Relaxed surfaces of LaCu2Sn2 (P4/nmm)

Miller indices refer to the conventional cell with roughly a = 4.5 Å, c = 10.5 Å. A slab's termination, or an adsorbate's site, needn't be the most stable one. Unless it was free, the lattice is the bulk crystal's, which may come from another functional.

A (112) slab (16 Cu, 8 La and 16 Sn atoms), relaxed in r2SCAN:
40
Lattice="6.3656 0 0 0 12.3607 0 0 0 25.1866" pbc="T T F"
Sn 0 10.724 7.877
Cu 0 4.715 8.2
Sn 1.711 2.771 8.346
Sn 4.655 2.771 8.346
La 3.183 11.938 8.544
La 3.183 6.025 8.681
Sn 0 7.216 8.736
Cu 1.82 9.056 8.709
Cu 4.545 9.056 8.709
Cu 0 0.769 8.965
Cu 3.183 3.295 10.649
Sn 3.183 9.325 10.819
Sn 1.542 1.274 11.146
Sn 4.824 1.274 11.146
Cu 1.334 7.438 11.064
Cu 5.032 7.438 11.064
La 0 4.512 11.229
La 0 10.418 11.279
Sn 3.183 5.622 11.848
Cu 3.183 11.692 11.853
Cu 0 1.555 13.334
Sn 0 7.626 13.338
La 3.183 2.83 13.908
La 3.183 8.736 13.958
Sn 1.641 11.974 14.04
Sn 4.725 11.974 14.04
Cu 1.849 5.81 14.123
Cu 4.517 5.81 14.123
Sn 0 3.922 14.367
Cu 0 9.953 14.538
Cu 3.183 0.118 16.221
Cu 1.362 4.192 16.478
Cu 5.003 4.192 16.478
Sn 3.183 6.031 16.45
La 0 7.223 16.506
La 0 1.31 16.642
Sn 1.472 10.477 16.84
Sn 4.894 10.477 16.84
Cu 3.183 8.533 16.986
Sn 3.183 2.523 17.309

A (100) slab (12 Cu, 6 La and 12 Sn atoms), relaxed in r2SCAN:
30
Lattice="4.5012 0 0 0 10.5955 0 0 0 26.8929" pbc="T T F"
Sn 3.376 9.39 7.534
Sn 1.125 5.24 7.633
Cu 3.376 6.804 7.89
La 3.376 2.443 8.024
Cu 1.125 10.531 8.107
Sn 3.376 5.246 9.933
Cu 3.376 10.556 9.923
Cu 1.125 3.865 10.01
La 1.125 8.029 9.973
Sn 1.125 1.31 10.263
Cu 3.376 6.645 12.21
Sn 3.376 9.219 12.193
Sn 1.125 5.247 12.325
La 3.376 2.563 12.403
Cu 1.125 10.573 12.526
Cu 3.376 0.022 14.367
La 1.125 8.032 14.49
Sn 3.376 5.349 14.568
Sn 1.125 1.376 14.699
Cu 1.125 3.951 14.683
Sn 3.376 9.285 16.63
La 3.376 2.566 16.92
Cu 3.376 6.73 16.883
Cu 1.125 0.04 16.97
Sn 1.125 5.35 16.959
Cu 3.376 0.065 18.786
La 1.125 8.153 18.869
Cu 1.125 3.792 19.003
Sn 3.376 5.356 19.26
Sn 1.125 1.206 19.359

A (102) slab (12 Cu, 6 La and 12 Sn atoms), relaxed in r2SCAN:
30
Lattice="4.5012 0 0 0 13.9035 0 0 0 25.8091" pbc="T T F"
Sn 1.125 1.626 8.409
Cu 1.125 4.116 8.49
La 1.125 12.316 8.838
Cu 1.125 8.834 9.095
Sn 3.376 10.068 9.144
Sn 1.125 6.345 9.64
Cu 3.376 7.633 10.034
Sn 3.376 0.606 10.18
La 3.376 4.018 10.566
Cu 3.376 11.921 11.021
Cu 1.125 1.465 11.276
La 1.125 9.366 11.944
Sn 1.125 12.865 12.147
Cu 1.125 5.745 12.211
Sn 3.376 7.005 12.706
Sn 1.125 3.315 13.104
Cu 3.376 4.575 13.598
Sn 3.376 11.358 13.662
La 3.376 0.955 13.865
Cu 3.376 8.855 14.533
Cu 1.125 12.303 14.788
La 1.125 6.302 15.244
Sn 1.125 9.714 15.629
Cu 1.125 2.688 15.775
Sn 3.376 3.975 16.169
Sn 1.125 0.253 16.665
Cu 3.376 1.486 16.715
La 3.376 11.908 16.971
Cu 3.376 6.205 17.32
Sn 3.376 8.694 17.401

A (111) slab (32 Cu, 16 La and 32 Sn atoms), relaxed in r2SCAN:
80
Lattice="11.512 0 0 -3.5199 12.2349 0 0 0 27.833" pbc="T T F"
Cu 9.885 0.813 8.221
Cu 7.065 10.672 8.226
Cu 5.592 1.609 8.673
Cu 3.855 7.719 8.697
La 4.123 11.105 8.719
Sn 7.998 2.365 8.758
La 5.967 5.028 8.797
Sn 6.298 8.353 8.76
Sn 3.365 2.793 9.167
Sn 2.534 5.573 9.181
Sn 1.585 8.828 9.2
Sn 0.793 11.668 9.184
Sn 9.451 6.028 9.793
Sn 7.941 12.224 9.977
La 0.05 3.374 10.141
La -1.687 9.4 10.159
Cu 0.372 6.716 10.299
Cu 2.349 0.69 10.381
Cu 9.196 1.177 10.838
Cu 8.431 3.887 10.831
Cu 6.67 10.011 10.839
Cu 7.461 7.299 10.85
Cu 3.956 4.466 11.291
Cu 2.172 10.54 11.306
La 6.083 1.745 11.677
La 4.349 7.875 11.68
Sn 4.581 11.25 11.927
Sn 6.371 5.135 11.979
Sn 1.766 5.533 12.321
Sn 0.902 8.479 12.333
Sn 2.708 2.399 12.376
Sn 0.037 11.639 12.385
Sn 9.629 2.782 12.865
Sn 7.875 8.886 12.875
La -1.67 6.143 13.133
La 0.126 0.037 13.171
Cu 0.535 3.466 13.408
Cu -1.224 9.584 13.453
Cu 8.456 0.684 13.875
Cu 6.702 6.796 13.945
Cu 5.762 10.038 13.888
Cu 7.528 3.915 13.958
Cu 3.937 1.132 14.425
Cu 2.176 7.249 14.38
La 4.346 4.562 14.662
La 2.622 10.691 14.7
Sn 6.355 1.816 14.968
Sn 4.589 7.948 14.958
Sn 0.916 5.195 15.448
Sn 1.764 2.199 15.457
Sn 0.05 8.355 15.5
Sn -0.814 11.3 15.512
Sn 7.884 5.583 15.906
Sn 6.093 11.698 15.854
La 9.901 2.853 16.156
La 8.115 8.959 16.153
Cu 0.516 0.132 16.542
Cu -1.219 6.294 16.527
Cu 7.554 0.712 17.002
Cu 6.788 3.421 16.995
Cu 5.794 6.822 16.994
Cu 5.003 9.534 16.983
Cu 2.124 3.909 17.452
Cu 0.58 10.117 17.534
La 4.422 1.224 17.692
La 2.639 7.433 17.674
Sn 4.523 4.61 17.856
Sn 3.013 10.805 18.04
Sn 0.159 5.165 18.649
Sn -0.633 8.005 18.633
Sn 1.107 1.806 18.666
Sn -1.582 11.261 18.652
La 6.497 11.806 19.036
Sn 7.986 2.233 19.075
La 8.341 5.728 19.114
Sn 6.167 8.48 19.073
Cu 8.61 9.115 19.136
Cu 10.392 2.989 19.16
Cu 6.099 3.785 19.612
Cu 5.399 6.162 19.607

A (103) slab (16 Cu, 8 La and 16 Sn atoms), relaxed in r2SCAN with the first 20 atoms held:
40
Lattice="4.5012 0 0 0 17.1642 0 0 0 25.365" pbc="T T F"
Cu 1.125 7.426 10.599
Sn 3.376 16.008 10.599
Sn 1.125 4.836 10.944
Cu 3.376 13.362 10.872
La 1.125 10.758 11.199
La 3.376 2.323 11.387
Sn 3.376 8.245 11.642
Cu 1.125 16.884 11.714
Cu 3.376 5.655 11.988
Sn 1.125 14.237 11.988
Cu 1.125 3.885 13.377
Sn 3.376 12.467 13.377
Sn 1.125 1.295 13.723
Cu 3.376 9.821 13.651
La 1.125 7.217 13.978
La 3.376 15.946 14.166
Sn 3.376 4.704 14.421
Cu 1.125 13.342 14.493
Cu 3.376 2.114 14.766
Sn 1.125 10.696 14.766
Sn 3.376 2.542 7.746
Sn 1.125 8.231 8.124
Cu 3.376 17.071 8.208
Cu 1.125 10.778 8.324
Sn 3.376 11.983 8.642
La 1.125 14.339 8.679
La 3.376 5.908 8.765
Cu 1.125 3.283 8.943
Sn 1.125 0.695 9.045
Cu 3.376 9.351 9.017
Cu 1.125 0.189 16.348
Sn 3.376 8.845 16.32
Cu 3.376 6.257 16.422
La 1.125 3.632 16.6
La 3.376 12.365 16.686
Sn 1.125 14.722 16.723
Cu 3.376 15.926 17.041
Sn 3.376 1.309 17.241
Cu 1.125 9.633 17.157
Sn 1.125 6.998 17.619
